Relaxed surfaces of Pr4Th6H6Se15 (P63/m)

Miller indices refer to the conventional cell with roughly a = 19.6 Å, c = 4.2 Å. A slab's termination, or an adsorbate's site, needn't be the most stable one. Unless it was free, the lattice is the bulk crystal's, which may come from another functional.

A (10-11) slab (36 H, 24 Pr, 90 Se and 36 Th atoms), relaxed in r2SCAN:
186
Lattice="19.5289 0 0 9.7644 17.42 0 0 0 27.8063" pbc="T T F"
Se 20.164 3.901 7
Se 15.173 4.569 7.88
Th 17.981 5.398 7.859
Se 13.697 15.567 7.935
H 10.327 10.639 8.017
Se 25.866 13.061 7.987
Se 17.695 14.616 8.045
Se 21.833 13.91 8.144
Se 16.149 0.427 8.434
Se 15.149 11.421 8.374
Se 8.714 2.469 8.549
Se 12.702 1.637 8.625
Se 4.654 3.504 8.62
Se 23.084 9.88 8.667
H 7.977 8.902 8.818
Se 19.148 10.629 8.839
H 11.907 7.637 8.864
Th 8.286 11.294 8.921
H 7.34 6.301 8.994
Pr 12.533 10.607 9.064
Se 16.627 7.595 9.237
Th 4.483 0.451 9.287
Se 20.194 6.827 9.269
Pr 18.158 17.035 9.511
Th 21.365 4.052 9.561
Pr 5.61 8.147 9.561
H 20.057 15.719 9.613
Th 22.241 16.308 9.558
H 15.945 16.374 9.569
Th 13.964 6.476 9.696
Pr 9.546 7.311 9.736
Th 15.432 14.024 9.744
H 24.073 14.884 9.738
Th 26.302 15.436 9.787
H 9.296 5.059 9.907
H 13.198 4.343 9.985
Pr 19.528 13.303 9.973
Se 18.115 3.849 10.113
Pr 23.541 12.519 10.099
Th 15.1 2.486 10.197
Th 7.079 4.094 10.196
H 17.235 12.626 10.288
Se 9.095 13.503 10.34
Pr 11.045 3.31 10.359
H 21.373 11.754 10.435
Se 12.526 13.005 10.486
Se 2.283 1.426 10.69
Th 20.961 9.524 10.715
Pr 16.895 10.34 10.663
Se 6.435 10.593 10.957
H 18.771 8.708 11.119
Se 10.117 10.005 11.116
Se 6.502 1.321 11.205
Se 13.906 9.124 11.158
Se 10.567 0.543 11.339
Se 24.291 17.184 11.447
Se 28.194 16.688 11.525
Se 23.299 7.503 11.555
Th 18.308 6.477 11.656
Se 13.957 15.978 11.706
Se 11.548 6.292 11.805
Se 7.544 6.991 11.84
Se 15.29 5.464 11.944
Se 21.741 14.546 12.015
Se 17.677 15.236 11.955
Se 20.729 4.67 12.226
Se 25.595 13.885 12.219
Th 11.027 14.991 12.175
Se 5.031 4.156 12.423
Se 8.893 3.475 12.542
Se 15.306 12.338 12.522
Se 13 2.744 12.627
Se 16.658 2.024 12.685
Se 19.146 11.5 12.66
H 10.54 12.709 12.674
Se 22.922 10.894 12.765
Th 8.369 11.961 12.929
Pr 12.413 11.262 12.998
Th 4.257 1.269 13.35
Se 16.685 8.532 13.308
H 8.008 9.72 13.292
Se 20.344 7.951 13.426
H 11.98 8.925 13.402
Pr 8.366 0.503 13.477
Pr 5.735 8.94 13.494
Th 22.166 17.262 13.536
H 15.869 17.111 13.641
Pr 9.77 8.231 13.672
Se 11.377 17.374 13.693
Th 13.8 7.556 13.761
H 19.984 16.424 13.76
Th 26.213 16.59 13.772
H 5.377 6.644 13.926
H 23.917 15.777 13.88
Th 22.609 5.832 14.035
H 9.309 5.997 14.046
Th 15.493 14.866 14.046
Se 17.916 5.048 14.113
Pr 19.524 14.19 14.134
H 13.425 5.31 14.165
Pr 11.163 4.498 14.33
Th 7.127 5.159 14.27
Pr 23.558 13.481 14.312
H 17.313 13.496 14.405
Se 8.949 14.471 14.38
Th 15.272 3.733 14.457
H 21.286 12.701 14.515
Se 12.609 13.89 14.498
Pr 16.881 11.16 14.809
Th 20.925 10.46 14.877
Se 25.901 11.527 15.041
Se 2.871 2.977 15.121
H 18.753 9.712 15.132
Se 10.147 10.921 15.146
Se 6.529 2.258 15.179
Se 10.636 1.526 15.264
Se 13.987 10.083 15.285
Se 14.498 0.846 15.383
Se 18.329 0.332 15.58
Th 18.267 7.43 15.631
Se 23.228 8.536 15.587
Se 7.553 7.876 15.791
Se 11.616 7.186 15.851
Se 14.003 16.958 15.863
Se 21.749 15.431 15.966
Se 17.745 16.129 16.001
Se 15.336 6.443 16.1
Th 10.985 15.945 16.15
Se 20.629 5.733 16.281
Se 25.524 14.919 16.251
Se 5.002 5.237 16.359
Se 8.962 4.458 16.467
Se 13.027 3.68 16.601
Se 15.387 13.298 16.648
Se 19.176 12.416 16.691
H 10.522 13.714 16.687
Se 22.859 11.829 16.85
Se 17.246 3.576 17.116
Pr 12.398 12.081 17.143
Th 8.333 12.897 17.091
Se 16.767 9.416 17.32
Pr 8.484 1.691 17.448
H 7.921 10.667 17.371
Se 20.198 8.918 17.466
H 12.059 9.795 17.518
Th 12.45 0.907 17.61
Th 4.429 2.516 17.609
Se 1.414 1.152 17.693
Pr 5.752 9.902 17.708
H 6.331 0.659 17.821
Pr 9.765 9.118 17.834
H 19.998 17.362 17.899
Th 22.52 6.985 18.019
H 5.22 7.537 18.068
Th 13.861 8.397 18.062
Pr 19.747 15.11 18.071
Th 15.329 15.945 18.11
Th 17.693 0.949 18.245
H 13.349 6.048 18.237
Th 7.053 6.113 18.249
H 9.236 6.702 18.193
Pr 23.684 14.275 18.245
Pr 11.135 5.386 18.296
Th 15.046 4.551 18.519
Se 9.099 15.594 18.537
Se 12.667 14.826 18.569
Pr 16.76 11.815 18.742
H 21.953 16.12 18.813
Th 21.008 11.127 18.886
H 17.386 14.784 18.942
Se 10.146 11.793 18.967
H 21.316 13.519 18.988
Se 25.738 12.541 19.139
Se 14.875 1.497 19.187
Se 6.827 3.364 19.181
Se 10.815 2.532 19.257
Se 3.379 4.574 19.372
Se 14.145 11 19.432
Se 7.46 8.511 19.663
Se 11.599 7.806 19.761
Se 22.956 9.36 19.82
H 18.966 11.782 19.789
Se 4.356 0.432 19.926
Se 15.596 6.855 19.872
Th 11.312 17.023 19.948
Se 18.894 1.1 20.806
